Relaxed structures from a DFT study of an O vacancy in a stack of amorphous HfO2 between TiN(001) electrodes

They can include metastable forms and reference structures, such as a clean host or a free molecule. Learned potentials proposed many of the starting structures, and made any amorphous part.

A periodic cell (Hf53N65O105Ti65, net moment 0.9 μB), relaxed in r2SCAN:
288
Lattice="10.79 0 0 0 10.79 0 -0.3902 -0.1193 27.2244" pbc="T T T"
N 0.317 0.308 0.044
N 8.635 1.986 0.036
Ti 4.06 3.212 0.045
Ti 8.2 4.061 0.042
Ti 5.7 5.736 0.047
N 7.78 6.14 0.042
N 1.15 6.935 0.05
Ti 2.388 0.706 0.06
N 4.469 1.142 0.05
Ti 6.543 1.624 0.078
Ti 10.704 2.328 0.095
Ti 1.622 4.936 0.063
Ti 9.841 6.556 0.083
Ti 3.247 7.324 0.076
Ti 7.317 8.136 0.063
Ti 0.74 9.011 0.105
Ti 4.855 9.86 0.092
Ti 9.067 10.761 0.103
N 2.398 0.728 2.141
Ti 4.476 1.143 2.131
N 6.548 1.565 2.143
Ti 8.628 1.979 2.14
N 10.704 2.389 2.129
Ti 2.003 2.792 2.102
N 4.062 3.222 2.114
Ti 6.135 3.627 2.073
N 8.208 4.054 2.119
Ti 10.287 4.475 2.071
N 1.576 4.873 2.12
Ti 3.633 5.297 2.107
N 5.716 5.71 2.103
Ti 7.789 6.131 2.137
N 9.864 6.541 2.138
N 3.231 7.366 2.127
Ti 5.317 7.785 2.138
N 7.374 8.205 2.122
Ti 9.444 8.608 2.077
Ti 2.812 9.448 2.07
N 4.883 9.861 2.147
Ti 6.948 10.296 2.074
Ti 0.318 0.319 2.154
Ti 1.15 6.942 2.154
N 0.736 9.028 2.158
N 9.038 10.698 2.15
N 8.628 1.974 4.246
Ti 10.7 2.392 4.226
N 1.985 2.804 4.231
Ti 4.057 3.227 4.215
N 6.136 3.636 4.21
Ti 8.214 4.046 4.23
N 10.288 4.466 4.22
Ti 1.58 4.876 4.218
N 3.644 5.294 4.235
Ti 5.711 5.712 4.224
N 7.8 6.127 4.235
N 1.156 6.956 4.235
Ti 3.228 7.381 4.234
N 5.311 7.787 4.223
Ti 7.392 8.219 4.242
N 9.458 8.617 4.243
Ti 0.738 9.042 4.248
N 2.817 9.45 4.245
Ti 4.891 9.857 4.249
N 6.966 10.276 4.239
N 0.326 0.318 4.269
Ti 2.401 0.721 4.268
N 4.473 1.148 4.253
Ti 6.555 1.548 4.256
Ti 9.874 6.543 4.256
Ti 9.04 10.688 4.272
N 6.556 1.555 6.349
N 4.057 3.22 6.332
Ti 6.14 3.623 6.33
N 8.216 4.042 6.33
Ti 10.302 4.465 6.343
N 5.728 5.709 6.307
Ti 7.807 6.113 6.347
Ti 1.14 6.961 6.311
N 3.238 7.374 6.317
Ti 5.338 7.796 6.307
N 7.402 8.201 6.344
Ti 0.326 0.334 6.385
N 2.392 0.751 6.368
Ti 4.464 1.175 6.394
Ti 8.624 1.982 6.355
N 10.696 2.393 6.382
Ti 1.968 2.802 6.354
N 1.572 4.882 6.37
Ti 3.659 5.268 6.378
N 9.88 6.534 6.354
Ti 9.479 8.608 6.393
N 0.742 9.041 6.354
Ti 2.811 9.47 6.419
N 4.898 9.869 6.352
Ti 6.974 10.269 6.391
N 9.044 10.69 6.392
Ti 3.248 7.345 8.286
Ti 2.344 0.791 8.425
Ti 6.578 1.537 8.398
Ti 4.063 3.301 8.403
N 6.137 3.628 8.381
Ti 8.211 3.979 8.388
N 10.296 4.466 8.442
Ti 5.723 5.738 8.361
Ti 9.969 6.503 8.419
N 1.176 6.974 8.418
N 5.323 7.793 8.41
Ti 7.395 8.229 8.4
Ti 0.732 8.999 8.402
Ti 4.956 9.8 8.395
N 4.462 1.176 8.543
N 8.596 1.959 8.529
Ti -0.109 2.455 8.522
N 1.968 2.828 8.461
Ti 1.534 4.884 8.495
N 3.648 5.338 8.537
N 7.819 6.107 8.479
N 2.843 9.426 8.535
Ti 9.036 10.702 8.467
N 0.332 0.338 8.59
N 9.505 8.605 8.57
N 6.975 10.242 8.572
O 8.197 4.042 10.448
O 5.741 5.75 10.424
O 10.4 2.297 10.523
O 7.643 8.139 10.486
O 0.772 9.21 10.524
O 6.561 1.28 10.597
O 4.085 3.349 10.581
O 1.684 5.198 10.579
Hf 7.697 5.971 10.615
O 9.854 6.482 10.607
Hf 2.859 9.249 10.641
O 2.473 0.568 10.655
Hf 4.475 1.424 10.68
Hf 3.775 5.336 10.728
O 4.816 10.047 10.653
O 9.017 10.636 10.707
O 3.441 7.384 11.147
Hf 9.727 8.49 11.149
Hf 0.315 0.571 11.171
Hf 8.339 2.218 11.238
Hf 6.79 9.882 11.283
Hf 0.539 5.617 12.15
O 5.721 8.459 12.549
O 8.351 8.987 12.644
O 7.226 3.03 12.734
O 7.642 6.113 12.676
O 1.294 1.381 12.764
O 9.584 1.544 12.824
O 4.231 1.694 12.76
O 4.233 5.437 12.829
O 10.497 7.429 12.795
O 2.651 9.267 12.809
O -0.082 9.926 12.787
O 10.022 4.326 12.928
O 6.968 0.218 13.008
O 1.939 4.029 13.066
Hf 3.982 7.504 13.258
O 1.853 6.624 13.532
Hf 2.857 0.465 13.629
Hf 3.876 3.611 13.74
Hf 7.202 7.756 13.814
Hf 8.981 10.619 13.805
Hf 0.421 2.893 13.872
Hf 7.738 4.473 13.869
Hf 0.857 8.524 14.116
O 5.466 7.202 14.709
O 4.429 10.295 14.73
O 2.512 2.187 14.785
Hf 6.117 0.688 14.876
O 6.145 4.69 15.015
O 7.503 9.34 15.048
O 1.846 10.179 15.083
O 8.093 1.117 15.186
O 5.024 2.315 15.208
O 2.918 7.898 15.183
O 8.147 6.459 15.332
O 10.123 9.618 15.332
O 8.895 3.79 15.359
O 0.545 4.624 15.37
O 0 1.689 15.504
O 3.419 4.499 15.531
Hf 2.028 5.958 15.555
O 0.302 7.148 15.988
Hf 9.72 5.405 16.379
Hf 6.127 6.188 16.374
Hf 3.674 9.445 16.431
Hf 0.631 0.109 16.53
Hf 3.472 2.602 16.627
Hf 9.001 2.235 16.658
O 6.159 10.666 16.777
O 2.869 0.701 17.047
Hf 8.126 9.52 16.978
O 4.759 7.821 17.152
O 9.474 0.331 17.334
O 7.63 5.132 17.599
O 2.188 6.321 17.599
O 7.338 2.291 17.683
O 10.181 3.588 17.656
O 1.817 9.303 17.687
O 4.953 5.144 17.803
O 7.213 7.713 17.756
O 4.875 2.32 18.027
O 2.345 3.552 18.063
O 0.813 1.071 18.349
O 10.032 6.191 18.264
Hf 0.703 7.658 18.261
O 9.799 8.807 18.275
O 4.33 9.984 18.436
Hf 6.281 3.735 18.586
O 7.634 10.351 18.736
Hf 5.959 0.708 18.813
Hf 3.203 5.261 18.995
Hf 5.4 8.276 19.025
Hf 2.532 0.145 19.202
Hf 0.546 2.95 19.226
Hf 8.236 6.409 19.217
Hf 9.666 10.607 19.485
O 9.61 1.77 19.9
O 4.085 7.022 19.939
O 6.763 2.26 20.104
O 7.182 4.863 20.075
O 1.348 7.071 20.147
O 4.268 1.13 20.279
O 4.549 4.167 20.266
O 6.903 7.542 20.272
O 0.721 10.146 20.252
O 1.898 4.38 20.397
O 5.866 9.87 20.406
O 10.098 4.063 20.452
O 1.8 1.711 20.593
O 3.05 9.664 20.79
Hf 8.382 3.023 21.043
O 8.717 9.934 21.033
O 9.343 6.516 21.056
Hf 0.407 5.54 21.376
Hf 3.347 2.827 21.495
Hf 2.893 7.655 21.714
Hf 5.732 5.108 21.766
Hf 7.306 8.929 21.773
Hf 4.603 10.526 21.884
Hf 1.39 0.012 22.07
O 7.527 4.459 22.442
O 4.605 8.533 22.53
O 8.528 1.939 22.635
O 4.085 6.083 22.623
O 3.267 1.056 22.695
O 1.661 6.353 22.73
O 5.053 3.515 22.787
O 6.565 6.798 22.811
O 2.264 3.611 23.002
O 10.144 4.879 23.033
Hf 8.549 6.179 22.957
O 2.072 9.119 22.987
O 6.395 10.348 22.957
O -0.285 10.486 22.978
O 8.717 8.217 23.079
Hf 9.555 1.028 23.942
Hf 2.945 5.268 24.243
Hf 5.16 7.493 24.301
Hf 1.832 2.441 24.757
Hf 5.846 3.503 24.875
O 5.118 5.537 24.98
O 9.249 6.42 24.986
O 3.087 7.244 24.969
Hf 9.207 8.487 25.04
Hf 2.313 9.259 25.037
O 4.494 9.518 25.045
O 2.008 0.49 25.126
O 6.093 1.54 25.104
O -0.305 2.41 25.066
O 3.653 3.335 25.145
O 7.853 3.932 25.119
Hf 9.876 4.428 25.082
O 6.892 8.256 25.116
Hf 6.363 10.376 25.069
O 8.509 10.504 25.075
O 1.211 4.636 25.162
O 0.345 8.832 25.225
N 1.621 2.651 27.085
N 5.741 3.549 27.073
N 9.911 4.35 27.187
N 3.251 5.181 27.215
N 4.909 7.656 27.203
N 9.031 8.513 27.175
N 2.418 9.291 27.184
N 6.55 10.188 27.19

A periodic cell (Hf53N65O105Ti65), relaxed in HSE06:
288
Lattice="10.79 0 0 0 10.79 0 -0.3902 -0.1193 27.2244" pbc="T T T"
N 8.625 1.994 0.04
N 10.31 4.469 0.011
N 5.299 7.784 0.022
N 0.326 0.307 0.069
Ti 2.391 0.677 0.075
N 4.47 1.13 0.09
Ti 6.587 1.604 0.088
Ti 4.084 3.267 0.112
Ti 8.193 4.053 0.08
Ti 1.648 4.979 0.112
Ti 5.659 5.762 0.102
N 7.787 6.147 0.089
Ti 9.846 6.577 0.093
N 1.131 6.95 0.073
Ti 3.25 7.311 0.115
Ti 7.316 8.132 0.104
Ti 0.687 9.048 0.133
Ti 4.871 9.852 0.124
Ti 9.056 10.77 0.139
Ti 10.684 2.294 0.15
Ti 2.815 9.497 2.04
N 10.698 2.4 2.147
Ti 2 2.757 2.087
N 4.068 3.229 2.135
Ti 6.161 3.599 2.068
N 8.214 4.054 2.139
Ti 10.273 4.53 2.077
N 1.575 4.877 2.138
Ti 3.624 5.291 2.1
N 5.721 5.711 2.121
N 3.226 7.377 2.139
N 7.366 8.211 2.143
Ti 9.451 8.57 2.071
Ti 6.909 10.334 2.06
Ti 0.322 0.31 2.192
N 2.389 0.736 2.168
Ti 4.472 1.15 2.154
N 6.556 1.571 2.167
Ti 8.646 2.004 2.156
Ti 7.816 6.12 2.179
N 9.865 6.55 2.171
Ti 1.126 6.96 2.191
Ti 5.322 7.796 2.186
N 0.743 9.036 2.172
N 4.874 9.862 2.168
N 9.039 10.704 2.163
N 8.626 1.976 4.243
Ti 10.696 2.374 4.198
N 1.993 2.807 4.234
Ti 4.056 3.266 4.165
N 6.135 3.638 4.218
Ti 8.208 4.023 4.228
N 10.285 4.476 4.222
Ti 1.614 4.883 4.204
N 3.641 5.301 4.245
Ti 5.67 5.74 4.214
N 7.799 6.133 4.238
N 1.153 6.967 4.233
Ti 3.245 7.367 4.227
N 5.315 7.795 4.225
N 9.456 8.62 4.25
Ti 0.744 9.073 4.226
N 2.815 9.462 4.24
Ti 4.874 9.826 4.244
N 6.96 10.279 4.238
N 0.334 0.322 4.271
Ti 2.387 0.728 4.31
N 4.469 1.152 4.251
Ti 6.576 1.517 4.298
Ti 9.878 6.559 4.305
Ti 7.372 8.258 4.272
Ti 9.054 10.709 4.304
N 6.558 1.566 6.336
Ti 8.595 2.019 6.345
Ti 1.983 2.798 6.348
N 4.057 3.224 6.31
Ti 6.118 3.613 6.319
N 8.212 4.048 6.324
Ti 10.323 4.509 6.33
N 1.571 4.885 6.349
N 5.728 5.715 6.299
Ti 7.838 6.102 6.321
Ti 1.108 6.964 6.272
N 3.237 7.376 6.303
Ti 5.356 7.799 6.265
N 7.409 8.206 6.341
N 0.737 9.051 6.342
N 4.9 9.873 6.34
Ti 0.321 0.339 6.357
N 2.392 0.767 6.355
Ti 4.476 1.211 6.375
N 10.696 2.401 6.373
Ti 3.649 5.231 6.413
N 9.879 6.533 6.352
Ti 9.487 8.575 6.397
Ti 2.808 9.496 6.432
Ti 6.964 10.289 6.397
N 9.039 10.701 6.386
Ti 3.26 7.352 8.233
N 6.131 3.639 8.345
Ti 5.698 5.758 8.339
Ti 2.318 0.786 8.378
Ti 6.6 1.508 8.357
N 1.97 2.84 8.424
Ti 4.064 3.353 8.401
Ti 8.214 3.973 8.368
N 10.293 4.471 8.415
Ti 9.968 6.51 8.379
N 1.175 6.984 8.385
N 5.322 7.803 8.386
Ti 7.357 8.256 8.366
Ti 0.781 8.988 8.383
Ti 4.92 9.78 8.369
Ti 9.074 10.724 8.426
N 4.457 1.176 8.513
N 8.599 1.962 8.519
Ti 10.656 2.477 8.5
Ti 1.556 4.891 8.458
N 3.639 5.365 8.528
N 7.815 6.117 8.456
N 2.846 9.429 8.519
N 0.34 0.343 8.556
N 9.515 8.617 8.566
N 6.967 10.243 8.562
O 8.193 4.053 10.401
O 5.739 5.767 10.391
O 10.416 2.307 10.486
O 7.627 8.15 10.451
O 0.779 9.229 10.487
O 2.477 0.579 10.62
O 6.564 1.287 10.579
Hf 4.478 1.447 10.634
O 4.09 3.37 10.553
O 1.677 5.213 10.561
Hf 7.693 5.983 10.584
O 9.836 6.488 10.573
Hf 2.867 9.262 10.611
O 4.819 10.064 10.639
Hf 3.767 5.355 10.694
O 9.02 10.654 10.672
Hf 0.333 0.585 11.148
Hf 9.717 8.509 11.069
Hf 8.353 2.227 11.193
O 3.441 7.403 11.18
Hf 6.791 9.896 11.257
Hf 0.533 5.633 12.124
O 5.732 8.463 12.547
O 8.359 8.997 12.606
O 4.228 1.726 12.733
O 7.267 3.053 12.694
O 7.652 6.124 12.66
O 10.521 7.462 12.723
O -0.077 9.946 12.722
O 1.315 1.371 12.761
O 9.603 1.542 12.777
O 4.231 5.447 12.818
O 2.646 9.293 12.803
O 10.036 4.334 12.923
O 6.963 0.209 13.006
O 1.947 4.036 13.063
Hf 3.999 7.497 13.242
O 1.828 6.632 13.531
Hf 2.894 0.495 13.636
Hf 3.882 3.63 13.739
Hf 7.22 7.768 13.797
Hf 8.995 10.624 13.771
Hf 0.439 2.9 13.856
Hf 7.745 4.483 13.854
Hf 0.896 8.581 14
O 5.49 7.218 14.705
O 2.517 2.195 14.783
O 4.451 10.298 14.763
Hf 6.143 0.682 14.878
O 6.125 4.685 14.98
O 7.57 9.344 15.046
O 8.107 1.153 15.126
O 1.893 10.182 15.083
O 5.017 2.294 15.2
O 2.922 7.879 15.167
O 10.211 9.614 15.241
O 8.129 6.442 15.331
O 8.876 3.796 15.363
O 0.529 4.614 15.366
O 0.006 1.691 15.494
O 3.4 4.499 15.534
Hf 1.997 5.96 15.552
O 0.282 7.09 16.089
Hf 9.711 5.382 16.404
Hf 6.114 6.168 16.354
Hf 3.642 9.407 16.418
Hf 0.63 0.093 16.494
Hf 8.996 2.222 16.631
Hf 3.466 2.605 16.624
O 6.256 10.668 16.794
Hf 8.088 9.499 17.013
O 2.837 0.706 17.062
O 4.748 7.802 17.158
O 9.451 0.297 17.274
O 7.606 5.129 17.602
O 2.2 6.299 17.607
O 7.345 2.294 17.677
O 10.172 3.567 17.657
O 1.817 9.282 17.672
O 4.931 5.12 17.805
O 7.185 7.699 17.769
O 4.879 2.295 18.009
O 2.332 3.522 18.082
Hf 0.684 7.624 18.233
O 10.009 6.164 18.305
O 9.794 8.8 18.266
O 0.754 1.006 18.365
O 4.351 9.974 18.405
Hf 6.264 3.726 18.574
Hf 5.972 0.702 18.812
O 7.669 10.346 18.798
Hf 3.179 5.231 19.017
Hf 5.385 8.25 19.035
Hf 2.542 0.116 19.168
Hf 0.522 2.92 19.236
Hf 8.216 6.392 19.227
Hf 9.699 10.626 19.447
O 9.583 1.777 19.901
O 4.104 6.981 19.969
O 6.738 2.26 20.084
O 7.151 4.853 20.077
O 1.354 7 20.14
O 0.734 10.069 20.223
O 4.267 1.097 20.267
O 4.516 4.147 20.289
O 6.949 7.587 20.27
O 1.877 4.318 20.431
O 5.879 9.847 20.404
O 10.082 4.041 20.468
O 1.791 1.659 20.573
O 3.067 9.611 20.758
Hf 8.333 3.032 21.034
O 9.319 6.509 21.075
O 8.865 10.028 21.12
Hf 0.375 5.513 21.385
Hf 3.31 2.799 21.53
Hf 2.85 7.622 21.722
Hf 7.418 8.986 21.742
Hf 5.69 5.103 21.782
Hf 4.62 10.479 21.864
Hf 1.422 -0.054 21.993
O 7.492 4.487 22.443
O 3.201 0.942 22.627
O 8.31 1.97 22.639
O 4.068 6.081 22.639
O 4.471 8.548 22.594
O 1.658 6.276 22.73
O 5.001 3.514 22.805
O 6.538 6.832 22.796
Hf 8.516 6.188 22.971
O 1.881 9.056 22.957
O 6.389 10.269 22.967
O -0.011 0.623 23.084
O 2.222 3.48 23.079
O 10.107 4.895 23.057
O 8.742 8.233 23.101
Hf 9.278 1.229 24.085
Hf 2.941 5.248 24.25
Hf 5.138 7.49 24.3
Hf 5.846 3.5 24.935
Hf 1.834 2.462 24.988
O 5.12 5.535 24.977
O 9.208 6.424 25.015
O 3.073 7.231 24.958
O 2.052 0.502 25.15
O 6.151 1.531 25.1
O -0.329 2.462 25.092
O 7.884 3.887 25.137
Hf 9.891 4.489 25.146
Hf 9.164 8.468 25.108
Hf 2.277 9.259 25.061
O 4.465 9.501 25.077
Hf 6.322 10.343 25.119
O 8.484 10.475 25.071
O 3.662 3.339 25.195
O 1.214 4.665 25.205
O 6.869 8.24 25.151
O 0.297 8.888 25.229
N 1.633 2.664 27.127
N 5.745 3.557 27.1
N 3.256 5.189 27.202
N 9 8.531 27.221
N 2.412 9.275 27.184
N 6.554 10.173 27.22

A periodic cell (Hf53N65O105Ti65, net moment 1 μB), relaxed in HSE06:
288
Lattice="10.79 0 0 0 10.79 0 -0.3902 -0.1193 27.2244" pbc="T T T"
N 10.302 4.466 -0.001
N 5.303 7.786 0.025
N 0.324 0.308 0.066
Ti 2.382 0.711 0.079
N 4.466 1.138 0.097
Ti 6.564 1.624 0.088
N 8.62 1.996 0.072
Ti 10.702 2.288 0.141
Ti 4.062 3.254 0.082
Ti 8.174 4.076 0.072
Ti 1.657 4.934 0.101
Ti 5.652 5.748 0.093
N 7.787 6.15 0.089
Ti 9.862 6.586 0.08
N 1.139 6.94 0.08
Ti 3.241 7.315 0.108
Ti 7.34 8.124 0.09
Ti 0.686 9.059 0.137
Ti 4.886 9.86 0.117
Ti 9.053 10.76 0.127
N 10.696 2.4 2.138
Ti 1.988 2.776 2.104
N 4.062 3.232 2.122
Ti 6.163 3.596 2.063
N 8.209 4.057 2.134
Ti 10.265 4.524 2.075
N 1.571 4.875 2.13
Ti 3.618 5.324 2.092
N 5.721 5.715 2.118
N 3.228 7.374 2.143
N 7.371 8.21 2.13
Ti 9.457 8.568 2.061
Ti 2.828 9.465 2.056
Ti 6.907 10.339 2.059
Ti 0.319 0.313 2.189
N 2.39 0.732 2.156
Ti 4.478 1.124 2.156
N 6.554 1.571 2.165
Ti 8.642 2.014 2.167
Ti 7.816 6.114 2.179
N 9.864 6.551 2.16
Ti 1.132 6.944 2.181
Ti 5.322 7.813 2.182
N 0.745 9.032 2.171
N 4.875 9.86 2.166
N 9.04 10.704 2.155
N 4.469 1.151 4.246
N 8.625 1.975 4.24
Ti 10.708 2.365 4.187
N 1.993 2.807 4.237
Ti 4.054 3.265 4.181
N 6.136 3.636 4.216
Ti 8.2 4.032 4.226
N 10.286 4.472 4.219
Ti 1.622 4.869 4.19
N 3.64 5.298 4.237
Ti 5.666 5.734 4.215
N 7.799 6.134 4.233
N 1.157 6.965 4.229
Ti 3.243 7.368 4.228
N 5.315 7.791 4.217
N 9.458 8.62 4.247
Ti 0.738 9.086 4.218
N 2.817 9.457 4.243
Ti 4.879 9.821 4.246
N 6.961 10.278 4.234
N 0.334 0.324 4.27
Ti 2.388 0.73 4.291
Ti 6.565 1.515 4.295
Ti 9.883 6.566 4.298
Ti 7.376 8.253 4.269
Ti 9.058 10.697 4.301
N 6.561 1.565 6.334
Ti 8.595 2.018 6.327
Ti 1.985 2.794 6.341
N 4.057 3.22 6.306
Ti 6.115 3.609 6.318
N 8.214 4.047 6.326
Ti 10.328 4.511 6.326
N 1.572 4.881 6.346
N 5.73 5.713 6.296
Ti 7.846 6.098 6.312
N 9.88 6.53 6.347
Ti 1.104 6.961 6.271
N 3.238 7.372 6.303
Ti 5.356 7.798 6.261
N 7.412 8.202 6.341
N 0.737 9.048 6.336
N 4.903 9.87 6.341
Ti 0.313 0.333 6.357
N 2.391 0.765 6.351
Ti 4.484 1.205 6.37
N 10.696 2.396 6.372
Ti 3.643 5.229 6.402
Ti 9.493 8.567 6.396
Ti 2.803 9.493 6.43
Ti 6.975 10.293 6.392
N 9.039 10.697 6.382
Ti 3.265 7.352 8.23
N 6.136 3.635 8.341
Ti 5.705 5.759 8.333
Ti 2.318 0.776 8.38
Ti 6.6 1.5 8.354
N 1.969 2.837 8.417
Ti 4.066 3.347 8.387
Ti 8.215 3.968 8.367
N 10.295 4.466 8.411
Ti 9.965 6.51 8.377
N 1.177 6.979 8.379
N 5.322 7.801 8.384
Ti 7.355 8.255 8.365
Ti 0.786 8.989 8.384
Ti 4.918 9.774 8.369
Ti 9.079 10.717 8.425
N 4.458 1.175 8.511
N 8.601 1.959 8.5
Ti 10.664 2.474 8.504
Ti 1.553 4.885 8.464
N 3.642 5.362 8.523
N 7.816 6.112 8.453
N 2.849 9.425 8.517
N 0.342 0.34 8.55
N 9.515 8.615 8.557
N 6.967 10.24 8.555
O 8.192 4.046 10.394
O 5.743 5.764 10.382
O 7.629 8.145 10.447
O 10.408 2.301 10.48
O 4.092 3.367 10.535
O 0.778 9.23 10.485
O 2.476 0.578 10.616
O 6.565 1.286 10.575
Hf 4.478 1.445 10.636
O 1.683 5.208 10.553
Hf 7.7 5.979 10.589
O 9.836 6.486 10.568
Hf 2.866 9.259 10.615
O 4.82 10.063 10.635
Hf 3.774 5.353 10.697
O 9.02 10.648 10.667
Hf 9.722 8.504 11.075
Hf 0.329 0.583 11.155
Hf 8.346 2.224 11.207
O 3.44 7.398 11.176
Hf 6.792 9.89 11.263
Hf 0.549 5.626 12.131
O 5.732 8.462 12.543
O 8.361 8.99 12.607
O 4.224 1.732 12.726
O 7.267 3.059 12.7
O 7.654 6.12 12.659
O 10.534 7.457 12.72
O -0.077 9.942 12.725
O 1.311 1.376 12.757
O 9.599 1.536 12.778
O 4.236 5.445 12.81
O 2.646 9.292 12.797
O 10.044 4.333 12.921
O 6.97 0.21 13.002
O 1.949 4.041 13.058
Hf 3.994 7.5 13.249
O 1.841 6.631 13.537
Hf 2.891 0.498 13.634
Hf 3.886 3.634 13.748
Hf 7.217 7.764 13.798
Hf 8.997 10.618 13.779
Hf 0.444 2.903 13.865
Hf 7.745 4.486 13.868
Hf 0.896 8.577 14.016
O 5.486 7.212 14.702
O 4.447 10.295 14.736
O 2.516 2.202 14.779
Hf 6.137 0.678 14.881
O 6.124 4.685 14.985
O 7.563 9.338 15.044
O 8.106 1.131 15.148
O 1.89 10.189 15.078
O 5.017 2.294 15.196
O 2.919 7.893 15.173
O 10.207 9.611 15.246
O 8.127 6.437 15.327
O 8.883 3.789 15.366
O 0.538 4.614 15.37
O 0.007 1.686 15.493
O 3.404 4.504 15.538
Hf 2.001 5.968 15.565
O 0.281 7.09 16.081
Hf 9.717 5.378 16.414
Hf 6.121 6.174 16.362
Hf 3.659 9.432 16.425
Hf 0.642 0.094 16.508
Hf 9.008 2.215 16.643
Hf 3.471 2.6 16.63
O 6.196 10.651 16.78
Hf 8.089 9.504 17.011
O 2.861 0.699 17.051
O 4.754 7.811 17.152
O 9.472 0.293 17.292
O 7.617 5.135 17.606
O 2.197 6.306 17.619
O 7.347 2.293 17.671
O 10.174 3.574 17.66
O 1.806 9.292 17.679
O 4.955 5.128 17.813
O 7.193 7.708 17.783
O 4.883 2.308 18.02
O 2.345 3.529 18.077
O 0.794 1.046 18.348
O 10.011 6.169 18.31
Hf 0.685 7.63 18.251
O 9.789 8.798 18.271
O 4.327 9.972 18.428
Hf 6.287 3.722 18.586
Hf 5.955 0.701 18.824
O 7.644 10.371 18.754
Hf 3.199 5.234 19.009
Hf 5.373 8.253 19.037
Hf 2.524 0.129 19.203
Hf 0.538 2.928 19.241
Hf 8.214 6.395 19.242
Hf 9.678 10.597 19.473
O 9.605 1.759 19.899
O 4.065 7.001 19.954
O 6.764 2.248 20.098
O 7.173 4.841 20.083
O 1.326 7.05 20.163
O 4.271 1.108 20.281
O 4.535 4.156 20.296
O 6.875 7.52 20.293
O 0.728 10.138 20.254
O 1.883 4.36 20.409
O 5.866 9.847 20.406
O 10.098 4.038 20.48
O 1.804 1.696 20.592
O 3.047 9.646 20.794
O 8.741 9.888 21.017
Hf 8.379 3.009 21.056
O 9.315 6.494 21.085
Hf 0.394 5.531 21.391
Hf 3.339 2.808 21.525
Hf 2.88 7.642 21.731
Hf 5.722 5.098 21.789
Hf 7.322 8.917 21.777
Hf 4.605 10.5 21.884
Hf 1.392 -0.008 22.075
O 7.524 4.448 22.447
O 4.589 8.521 22.545
O 8.547 1.932 22.649
O 3.268 1.026 22.684
O 4.08 6.08 22.652
O 1.66 6.332 22.741
O 5.048 3.516 22.817
O 6.557 6.782 22.838
O 2.272 3.589 23.041
Hf 8.538 6.161 22.987
O 2.069 9.113 23.007
O 6.391 10.317 22.971
O -0.281 10.483 22.986
O 10.137 4.887 23.067
O 8.704 8.2 23.108
Hf 9.572 1.023 23.958
Hf 2.938 5.266 24.266
Hf 5.151 7.492 24.315
Hf 1.818 2.453 24.818
Hf 5.832 3.505 24.919
O 5.109 5.541 25.007
O 9.252 6.419 25.025
O 3.086 7.245 24.988
O 6.095 1.543 25.131
O -0.324 2.409 25.112
Hf 9.869 4.432 25.132
Hf 9.201 8.48 25.07
Hf 2.308 9.26 25.073
O 4.491 9.511 25.075
Hf 6.361 10.375 25.099
O 8.513 10.508 25.098
O 2.013 0.499 25.164
O 3.648 3.335 25.182
O 7.843 3.953 25.158
O 1.205 4.629 25.194
O 6.882 8.253 25.154
O 0.338 8.849 25.261
N 1.627 2.654 27.109
N 5.73 3.559 27.102
N 3.249 5.186 27.2
N 9.008 8.528 27.196
N 2.419 9.295 27.204
N 6.558 10.186 27.215
